Relaxed point defects in KScTe2 (R-3m)

Each is one defect in a periodic cell, named by the atoms that it adds and removes. Nearby atoms may have rearranged, and its site needn't be the most stable one. Unless it was free, the lattice is the bulk crystal's, which may come from another functional.

Sc in place of one Te atom (K12Sc13Te23, charge +1, atomic moments summing to 1.6 μB), relaxed in r2SCAN:
48
Lattice="-8.6112 2.4858 -8.124 -2.1528 -8.7004 -8.124 -10.764 1.2429 8.124" pbc="T T T"
Te -12.82 -5.023 -13.615
Sc -10.752 -3.28 -12.243
Sc -10.764 -6.213 -11.619
Te -6.406 -6.225 -10.503
Te -12.92 -2.44 -10.538
Te -8.596 -2.435 -10.505
K -12.913 -4.959 -8.126
K -8.639 -4.989 -8.13
K -4.279 -4.985 -8.068
K -17.29 -4.946 -8.076
K -10.727 -1.202 -8.068
K -6.458 -1.213 -8.068
K -8.614 2.484 -8.097
Te -13.112 -0.115 -5.8
Te -8.598 -7.465 -5.676
Te -15.11 -3.751 -5.661
Te -10.761 -3.715 -5.676
Te -6.464 -3.731 -5.669
Te -19.46 -3.779 -5.494
Te -8.607 0.11 -5.491
Sc -10.75 -6.208 -4.072
Sc -12.959 -2.541 -4.053
Sc -11.155 1.015 -4.142
Sc -6.066 1.03 -4.114
Sc -15.135 1.232 -4.054
Sc -15.006 -6.223 -4.049
Sc -6.478 -6.206 -4.04
Sc -17.222 -2.485 -3.999
Sc -8.612 -2.507 -4.038
Sc -4.292 -2.477 -4.044
Te -12.903 -4.982 -2.425
Te -8.63 -4.985 -2.434
Te -10.775 -1.303 -2.426
Te -6.418 -1.27 -2.411
Te -15.078 -1.248 -2.415
Te -2.138 -1.234 -2.429
Te -17.223 2.499 -2.428
Te -12.971 2.505 -2.428
K -12.826 0.053 -0.112
K -10.773 -3.8 0.049
K -6.565 -3.792 -0.031
K -8.6 -0.003 -0.003
K -4.251 0.01 0.058
Te -12.883 -2.293 2.318
Te -14.888 1.176 2.321
Te -10.717 1.271 2.439
Te -8.649 -2.507 2.464
Sc -10.74 -1.184 4.073

Sc in place of one Te atom (K12Sc13Te23, charge +3), loosely relaxed in r2SCAN:
48
Lattice="-8.6112 2.4858 -8.124 -2.1528 -8.7004 -8.124 -10.764 1.2429 8.124" pbc="T T T"
Sc -10.399 -3.048 -12.238
Sc -11.767 -5.621 -11.993
Te -12.748 -2.728 -10.655
Te -6.435 -6.264 -10.464
Te -8.458 -2.34 -10.381
K -15.131 -1.404 -8.227
K -17.194 -4.992 -8.108
K -10.723 -1.215 -8.058
K -8.614 2.452 -8.097
K -8.509 -4.939 -8.032
K -12.976 -4.869 -7.92
Te -4.489 -7.318 -6.038
Te -13.161 -0.221 -5.836
Te -8.634 -7.495 -5.71
Te -10.733 -3.705 -5.662
Te -15.186 -3.783 -5.601
Te -6.441 -3.64 -5.646
Te -19.591 -3.834 -5.303
Te -8.642 0.237 -5.302
Sc -6.477 -6.188 -4.207
Sc -10.727 -6.213 -4.071
Sc -11.198 0.62 -4.122
Sc -6.078 1.023 -4.062
Sc -15.108 1.217 -4.111
Sc -14.983 -6.244 -3.974
Sc -13.005 -2.641 -4.038
Sc -8.615 -2.553 -3.986
Sc -4.22 -2.531 -4.043
Sc -17.197 -2.48 -3.909
Te -12.614 2.529 -2.551
Te -8.571 -5.047 -2.461
Te -12.89 -5.031 -2.398
Te -6.418 -1.309 -2.416
Te -2.116 -1.282 -2.405
Te -15.041 -1.189 -2.422
Te -17.115 2.526 -2.412
Te -10.806 -1.472 -2.311
K -12.842 0.152 -0.122
K -15.005 -3.551 -0.047
K -4.37 -0.129 -0.032
K -10.76 -3.949 0.112
K -8.631 -0.154 0.06
K -17.172 0.12 0.13
Te -12.82 -2.177 2.295
Te -14.908 1.199 2.426
Te -10.711 1.294 2.446
Te -8.644 -2.561 2.494
Sc -10.649 -1.094 4.105

Sc in place of one Te atom (K12Sc13Te23, charge +5), relaxed in r2SCAN:
48
Lattice="-8.6112 2.4858 -8.124 -2.1528 -8.7004 -8.124 -10.764 1.2429 8.124" pbc="T T T"
Te -8.953 -4.979 -13.257
Sc -11.644 -5.551 -12.183
Sc -10.075 -2.684 -12.11
Te -12.549 -3.001 -10.858
Te -6.436 -6.221 -10.408
Te -8.261 -2.164 -10.214
K -15.191 -1.44 -8.242
K -17.172 -4.957 -8.082
K -8.587 2.415 -8.121
K -8.555 -4.914 -8.039
K -10.741 -1.188 -8.04
K -12.987 -4.847 -7.941
Te -4.712 -7.744 -6.054
Te -13.293 -0.296 -5.87
Te -8.681 -7.534 -5.734
Te -10.751 -3.691 -5.669
Te -15.213 -3.766 -5.563
Te -6.407 -3.713 -5.636
Te -8.675 0.396 -5.138
Sc -6.569 -6.27 -4.261
Sc -11.377 0.623 -4.253
Sc -10.733 -6.188 -4.077
Sc -4.217 -2.454 -4.119
Sc -15.17 1.198 -4.083
Sc -13.012 -2.674 -3.999
Sc -8.648 -2.602 -4
Sc -14.981 -6.203 -3.925
Sc -6.07 1.039 -3.927
Sc -17.108 -2.421 -3.808
Te -12.604 2.504 -2.553
Te -8.559 -5.06 -2.482
Te -6.446 -1.392 -2.471
Te -12.869 -5.036 -2.358
Te -10.84 -1.43 -2.396
Te -2.134 -1.29 -2.419
Te -17.066 2.566 -2.369
Te -14.994 -1.195 -2.346
K -4.541 -0.205 -0.143
K -12.822 0.203 -0.107
K -8.682 -0.153 0.023
K -10.743 -3.879 0.062
K -14.968 -3.697 0.076
K -17.044 0.134 0.242
Te -12.779 -2.071 2.269
Te -10.727 1.356 2.45
Te -8.676 -2.564 2.529
Te -14.921 1.275 2.479
Sc -10.573 -0.934 4.13

Sc in place of one Te atom (K12Sc13Te23, charge -1), relaxed in r2SCAN:
48
Lattice="-8.6112 2.4858 -8.124 -2.1528 -8.7004 -8.124 -10.764 1.2429 8.124" pbc="T T T"
K -10.757 -6.2 -16.21
Te -12.807 -5.003 -13.606
Sc -10.802 -3.249 -12.211
Sc -10.667 -6.147 -11.693
Te -6.415 -6.218 -10.477
Te -12.953 -2.416 -10.496
Te -8.602 -2.436 -10.481
K -12.913 -4.959 -8.14
K -8.624 -4.972 -8.103
K -4.281 -4.969 -8.058
K -17.286 -4.938 -8.066
K -15.175 -1.306 -8.122
K -10.735 -1.193 -8.054
K -6.453 -1.21 -8.058
Te -13.096 -0.097 -5.763
Te -8.615 -7.463 -5.679
Te -15.099 -3.742 -5.665
Te -10.776 -3.722 -5.682
Te -6.481 -3.729 -5.669
Te -19.437 -3.761 -5.479
Te -8.589 0.128 -5.479
Sc -15.032 -6.211 -4.054
Sc -11.127 1.041 -4.142
Sc -6.07 0.977 -4.079
Sc -10.749 -6.2 -4.049
Sc -6.47 -6.208 -4.032
Sc -17.234 -2.485 -4.006
Sc -12.959 -2.536 -4.043
Sc -8.623 -2.481 -4.031
Sc -4.285 -2.468 -4.034
Sc -15.138 1.241 -4.043
Te -12.91 -4.974 -2.408
Te -8.629 -4.972 -2.41
Te -10.778 -1.29 -2.412
Te -6.42 -1.305 -2.369
Te -15.084 -1.244 -2.401
Te -2.132 -1.221 -2.413
Te -17.227 2.501 -2.406
Te -12.971 2.515 -2.412
K -12.834 0.057 -0.108
K -8.606 0 -0.012
K -10.774 -3.787 0.057
K -4.257 0.014 0.072
Te -12.884 -2.288 2.299
Te -14.89 1.183 2.302
Te -10.721 1.279 2.43
Te -8.643 -2.493 2.457
Sc -10.748 -1.197 4.069

Sc in place of one Te atom (K12Sc13Te23, charge +2, atomic moments summing to 1.8 μB), loosely relaxed in r2SCAN:
48
Lattice="-8.6112 2.4858 -8.124 -2.1528 -8.7004 -8.124 -10.764 1.2429 8.124" pbc="T T T"
Te -12.834 -5.011 -13.622
Sc -10.739 -3.222 -12.225
Sc -10.77 -6.213 -11.919
Te -6.403 -6.226 -10.492
Te -12.918 -2.445 -10.528
Te -8.594 -2.433 -10.491
K -17.282 -4.957 -8.079
K -8.593 -4.964 -8.099
K -4.275 -4.975 -8.069
K -12.962 -4.93 -8.097
K -10.739 -1.194 -8.068
K -6.449 -1.213 -8.068
K -8.613 2.484 -8.115
Te -13.126 -0.124 -5.797
Te -8.601 -7.462 -5.681
Te -10.759 -3.719 -5.682
Te -6.455 -3.727 -5.655
Te -15.118 -3.75 -5.648
Te -19.446 -3.773 -5.49
Te -8.606 0.092 -5.496
Sc -10.757 -6.211 -4.075
Sc -12.964 -2.558 -4.051
Sc -11.21 0.984 -4.134
Sc -6.011 1.009 -4.097
Sc -15.155 1.234 -4.052
Sc -14.987 -6.222 -4.039
Sc -6.5 -6.193 -4.027
Sc -17.198 -2.471 -3.973
Sc -8.612 -2.533 -4.026
Sc -4.288 -2.475 -4.034
Te -12.901 -4.981 -2.419
Te -8.642 -4.991 -2.425
Te -10.774 -1.3 -2.424
Te -6.423 -1.268 -2.399
Te -15.068 -1.244 -2.408
Te -2.134 -1.231 -2.428
Te -17.222 2.501 -2.422
Te -12.97 2.504 -2.428
K -12.828 0.053 -0.115
K -10.779 -3.79 0.046
K -6.575 -3.797 -0.028
K -8.597 -0.063 0.03
K -4.251 -0.003 0.057
Te -12.882 -2.282 2.325
Te -14.88 1.171 2.328
Te -10.715 1.272 2.427
Te -8.656 -2.518 2.476
Sc -10.73 -1.168 4.084

Sc in place of one Te atom (K12Sc13Te23, charge +4, atomic moments summing to 0.7 μB), loosely relaxed in r2SCAN:
48
Lattice="-8.6112 2.4858 -8.124 -2.1528 -8.7004 -8.124 -10.764 1.2429 8.124" pbc="T T T"
Te -8.914 -5.072 -13.328
Sc -10.36 -2.926 -12.241
Sc -11.806 -5.599 -12.063
Te -12.703 -2.776 -10.691
Te -6.416 -6.25 -10.446
Te -8.441 -2.291 -10.377
K -15.146 -1.424 -8.227
K -17.167 -5.009 -8.121
K -10.727 -1.22 -8.061
K -8.609 2.429 -8.095
K -8.507 -4.936 -8.035
K -12.961 -4.859 -7.908
Te -4.493 -7.275 -6.088
Te -13.184 -0.262 -5.846
Te -8.624 -7.517 -5.715
Te -10.724 -3.707 -5.652
Te -15.215 -3.793 -5.598
Te -6.431 -3.63 -5.64
Te -8.677 0.286 -5.232
Sc -6.492 -6.182 -4.24
Sc -15.149 1.188 -4.15
Sc -10.72 -6.217 -4.077
Sc -4.224 -2.475 -4.058
Sc -11.249 0.491 -4.129
Sc -14.987 -6.247 -3.968
Sc -13.028 -2.695 -4.036
Sc -8.616 -2.585 -3.963
Sc -6.082 1.034 -3.989
Sc -17.189 -2.465 -3.883
Te -12.477 2.51 -2.594
Te -8.556 -5.071 -2.462
Te -12.887 -5.055 -2.392
Te -6.415 -1.334 -2.405
Te -2.115 -1.282 -2.407
Te -15.033 -1.173 -2.429
Te -17.085 2.524 -2.412
Te -10.834 -1.533 -2.299
K -14.981 -3.508 -0.064
K -12.847 0.186 -0.13
K -8.648 -0.149 0.044
K -4.373 -0.146 -0.036
K -10.767 -3.985 0.124
K -17.162 0.122 0.136
Te -12.802 -2.125 2.282
Te -14.942 1.225 2.441
Te -10.711 1.306 2.444
Te -8.66 -2.57 2.481
Sc -10.623 -1.047 4.11

Sc in place of one K atom (K11Sc13Te24, charge +2), relaxed in r2SCAN:
48
Lattice="-8.6112 2.4858 -8.124 -2.1528 -8.7004 -8.124 -10.764 1.2429 8.124" pbc="T T T"
Sc -10.755 -3.74 -12.309
Te -10.766 -6.215 -10.699
Te -12.913 -2.548 -10.658
Te -6.533 -6.187 -10.624
Te -8.623 -2.568 -10.627
K -17.078 -4.977 -8.116
K -12.894 -5.015 -8.124
K -8.664 -5.003 -8.117
K -4.35 -4.899 -8.122
K -10.829 -1.374 -8.132
K -6.421 -1.317 -8.126
K -15.069 -1.245 -8.125
Te -4.171 -7.547 -5.996
Te -19.512 -3.809 -6.008
Te -8.62 0.151 -5.987
Te -6.475 -3.738 -5.702
Te -12.951 -0.019 -5.679
Te -8.679 -7.48 -5.597
Te -15.017 -3.765 -5.589
Te -10.818 -3.777 -5.598
Sc -10.736 1.257 -4.188
Sc -6.463 1.252 -4.183
Sc -6.502 -6.198 -4.098
Sc -17.182 -2.465 -4.071
Sc -8.621 -2.525 -4.104
Sc -4.352 -2.513 -4.058
Sc -12.909 -2.436 -4.028
Sc -15.024 1.225 -4.027
Sc -15.072 -6.231 -3.946
Sc -10.788 -6.229 -3.939
Te -10.713 -1.197 -2.525
Te -6.511 -1.212 -2.532
Te -12.85 2.506 -2.527
Te -8.578 -4.951 -2.449
Te -15.058 -1.236 -2.426
Te -12.911 -5.136 -2.129
Te -2.018 -1.168 -2.119
Te -17.352 2.572 -2.135
Sc -12.913 -7.452 -0.028
K -10.698 -3.599 0.009
K -12.867 0.029 -0.009
K -8.635 0.041 -0.001
K -4.45 0.004 -0.009
Te -12.908 -2.407 2.499
Te -8.614 -2.426 2.532
Te -14.998 1.209 2.496
Te -10.763 1.242 2.575
Sc -10.776 -1.238 4.177

Sc in place of one K atom (K11Sc13Te24, charge +1, atomic moments summing to 0.7 μB), relaxed in r2SCAN:
48
Lattice="-8.6112 2.4858 -8.124 -2.1528 -8.7004 -8.124 -10.764 1.2429 8.124" pbc="T T T"
Sc -10.755 -3.742 -12.307
Te -10.767 -6.213 -10.677
Te -6.521 -6.192 -10.611
Te -8.626 -2.551 -10.605
Te -12.913 -2.532 -10.631
K -17.123 -4.973 -8.12
K -12.896 -5.012 -8.125
K -8.655 -4.997 -8.115
K -4.335 -4.918 -8.123
K -10.821 -1.346 -8.125
K -6.432 -1.299 -8.126
Te -4.225 -7.506 -5.91
Te -19.46 -3.775 -5.92
Te -8.616 0.122 -5.932
Te -6.459 -3.733 -5.699
Te -12.962 -0.016 -5.668
Te -8.671 -7.474 -5.616
Te -15.024 -3.764 -5.608
Te -10.812 -3.772 -5.604
Sc -10.739 1.269 -4.182
Sc -6.463 1.262 -4.17
Sc -6.468 -6.216 -4.109
Sc -17.209 -2.474 -4.087
Sc -8.612 -2.52 -4.1
Sc -15.07 -6.237 -3.958
Sc -4.321 -2.502 -4.041
Sc -12.918 -2.443 -4.031
Sc -15.064 1.242 -4.016
Sc -10.787 -6.241 -3.944
Te -8.568 -4.955 -2.458
Te -10.72 -1.2 -2.52
Te -6.503 -1.21 -2.517
Te -12.859 2.499 -2.51
Te -15.072 -1.241 -2.429
Te -12.915 -5.103 -2.189
Te -2.067 -1.2 -2.205
Te -17.302 2.529 -2.219
K -6.459 -3.73 -0.001
K -10.708 -3.63 0.001
K -12.877 0.022 -0.01
K -8.634 0.037 -0.001
K -4.406 0.001 -0.006
Te -12.904 -2.425 2.477
Te -8.617 -2.445 2.505
Te -15.01 1.217 2.486
Te -10.762 1.24 2.552
Sc -10.775 -1.234 4.179
Sc -10.759 1.243 8.097

Te in place of one Sc atom (K23Sc22Te47, charge +1), relaxed in r2SCAN:
92
Lattice="-12.9168 2.4858 -8.124 -10.764 -11.1863 0 -12.9168 4.9717 8.124" pbc="T T T"
K -23.679 -8.684 -8.115
Te -25.837 -7.459 -5.684
Te -21.527 -7.455 -5.686
Te -23.679 -3.728 -5.685
Te -19.375 -3.731 -5.687
Te -15.07 -3.731 -5.683
Te -17.227 -0.004 -5.681
Te -12.923 -0.003 -5.69
Sc -27.971 -6.219 -4.066
Sc -23.678 -6.219 -4.07
Sc -19.374 -6.212 -4.069
Sc -15.075 -6.199 -4.058
Sc -25.831 -2.501 -4.08
Sc -21.521 -2.504 -4.073
Sc -17.225 -2.492 -4.065
Sc -12.924 -2.483 -4.066
Sc -19.365 1.231 -4.06
Sc -15.068 1.238 -4.065
Sc -10.772 1.245 -4.072
Te -19.378 -8.698 -2.455
Te -25.834 -4.97 -2.453
Te -21.53 -4.975 -2.452
Te -12.918 -4.972 -2.45
Te -19.385 -1.25 -2.456
Te -15.075 -1.247 -2.45
Te -10.765 -1.244 -2.454
Te -21.521 2.483 -2.452
Te -17.222 2.488 -2.452
Te -15.08 -8.701 -2.435
Te -30.131 -4.959 -2.437
Te -17.224 -4.972 -2.447
Te -27.981 -1.253 -2.438
Te -23.683 -1.248 -2.449
Te -6.465 -1.242 -2.446
Te -12.918 2.486 -2.45
K -17.254 -0.016 -0.051
K -12.913 -7.452 -0.002
K -21.519 -7.447 -0.026
K -17.229 -7.448 -0.007
K -8.609 -7.45 -0.002
K -32.261 -3.712 0.036
K -27.98 -3.738 0.006
K -23.683 -3.709 -0.04
K -19.382 -3.731 -0.018
K -15.073 -3.732 -0.009
K -10.773 -3.73 -0.009
K -6.461 -3.739 -0.005
K -30.136 0.001 0.009
K -25.833 -0.025 0.025
K -21.535 0.007 -0.02
K -12.926 -0.013 -0.023
K -8.593 -0.01 -0.042
K -4.329 0.008 0.028
K -28.005 3.714 0.016
K -23.669 3.725 0.005
K -19.373 3.727 -0.005
K -15.083 3.734 -0.023
Te -23.682 -6.168 2.444
Te -19.368 -6.208 2.438
Te -15.072 -6.22 2.44
Te -30.127 -2.484 2.447
Te -25.831 -2.486 2.439
Te -21.537 -2.476 2.422
Te -17.237 -2.477 2.429
Te -12.918 -2.494 2.436
Te -8.605 -2.489 2.426
Te -23.684 1.244 2.438
Te -19.381 1.229 2.423
Te -15.116 1.216 2.446
Te -10.719 1.223 2.439
Te -6.46 1.239 2.435
Te -21.529 4.969 2.438
Te -17.229 4.973 2.442
Sc -30.153 -4.964 4.049
Sc -17.213 -4.976 4.046
Sc -25.872 -4.911 4.066
Sc -21.492 -4.901 4.054
Sc -15.104 -1.311 4.054
Sc -10.727 -1.306 4.051
Sc -23.684 -1.226 4.065
Sc -19.389 -1.236 4.063
Sc -21.547 2.489 4.051
Sc -17.3 2.486 4.058
Te -12.917 2.484 4.054
Sc -8.536 2.488 4.06
Te -23.678 -3.72 5.674
Te -19.363 -3.734 5.68
Te -21.531 0.006 5.67
Te -17.231 -0.009 5.673
Te -12.92 -0.048 5.667
Te -15.112 3.746 5.673
Te -10.723 3.76 5.663

One K vacancy (K22Sc23Te46, charge -1), relaxed in r2SCAN:
91
Lattice="-12.9168 2.4858 -8.124 -10.764 -11.1863 0 -12.9168 4.9717 8.124" pbc="T T T"
Te -23.678 -3.737 -5.669
Te -19.392 -3.739 -5.686
Te -15.074 -3.708 -5.689
Te -17.231 0.003 -5.665
Te -25.815 -7.473 -5.631
Te -21.562 -7.479 -5.644
Te -12.921 0.023 -5.631
Sc -27.97 -6.228 -4.056
Sc -19.408 -6.236 -4.067
Sc -15.072 -6.209 -4.082
Sc -25.829 -2.494 -4.059
Sc -21.53 -2.495 -4.058
Sc -17.232 -2.491 -4.064
Sc -12.918 -2.465 -4.054
Sc -6.458 1.243 -4.062
Sc -19.382 1.253 -4.056
Sc -23.682 -6.234 -4.046
Sc -15.063 1.246 -4.045
Sc -10.78 1.247 -4.044
Te -15.061 -8.695 -2.465
Te -17.229 -4.98 -2.458
Te -12.917 -4.989 -2.45
Te -27.98 -1.239 -2.451
Te -19.366 -8.705 -2.431
Te -30.151 -4.966 -2.443
Te -25.835 -4.961 -2.427
Te -21.524 -4.965 -2.428
Te -15.087 -1.256 -2.428
Te -10.756 -1.254 -2.418
Te -23.679 -1.237 -2.445
Te -19.382 -1.242 -2.444
Te -6.438 -1.237 -2.433
Te -21.543 2.499 -2.438
Te -17.239 2.484 -2.423
Te -12.921 2.483 -2.403
K -12.853 -7.569 -0.002
K -8.666 -7.568 -0.006
K -21.517 -7.459 0.001
K -17.202 -7.47 -0.008
K -10.771 -3.751 0.004
K -32.416 -3.732 0
K -28.003 -3.727 -0.004
K -23.671 -3.717 -0.002
K -19.363 -3.726 -0.004
K -15.065 -3.75 -0.003
K -6.456 -3.73 0.006
K -30.139 0.002 -0.005
K -25.825 0.023 -0.004
K -21.532 0.022 0.004
K -17.233 -0.001 0.005
K -12.926 -0.011 0.002
K -8.592 -0.002 0.005
K -4.18 0.003 0.001
K -19.395 3.742 0.009
K -15.08 3.731 0.001
K -27.931 3.84 0.007
K -23.743 3.841 0.003
Te -23.676 -6.211 2.404
Te -19.357 -6.212 2.424
Te -15.053 -6.228 2.44
Te -30.158 -2.491 2.433
Te -25.84 -2.474 2.419
Te -21.509 -2.472 2.429
Te -17.215 -2.487 2.445
Te -12.917 -2.492 2.446
Te -15.072 1.237 2.429
Te -10.762 1.233 2.427
Te -6.447 1.238 2.444
Te -17.231 4.977 2.432
Te -8.616 -2.489 2.452
Te -23.68 1.261 2.45
Te -19.368 1.251 2.459
Te -21.535 4.967 2.466
Sc -25.816 -4.976 4.045
Sc -21.534 -4.973 4.046
Sc -12.914 2.507 4.046
Sc -17.214 -4.981 4.057
Sc -23.678 -1.264 4.055
Sc -19.364 -1.237 4.065
Sc -15.065 -1.233 4.058
Sc -10.767 -1.234 4.06
Sc -21.524 2.481 4.082
Sc -17.188 2.507 4.068
Sc -8.627 2.5 4.057
Te -23.675 -3.752 5.633
Te -15.035 3.75 5.644
Te -10.782 3.745 5.632
Te -19.365 -3.731 5.666
Te -21.523 -0.021 5.69
Te -17.203 0.011 5.687
Te -12.918 0.01 5.67
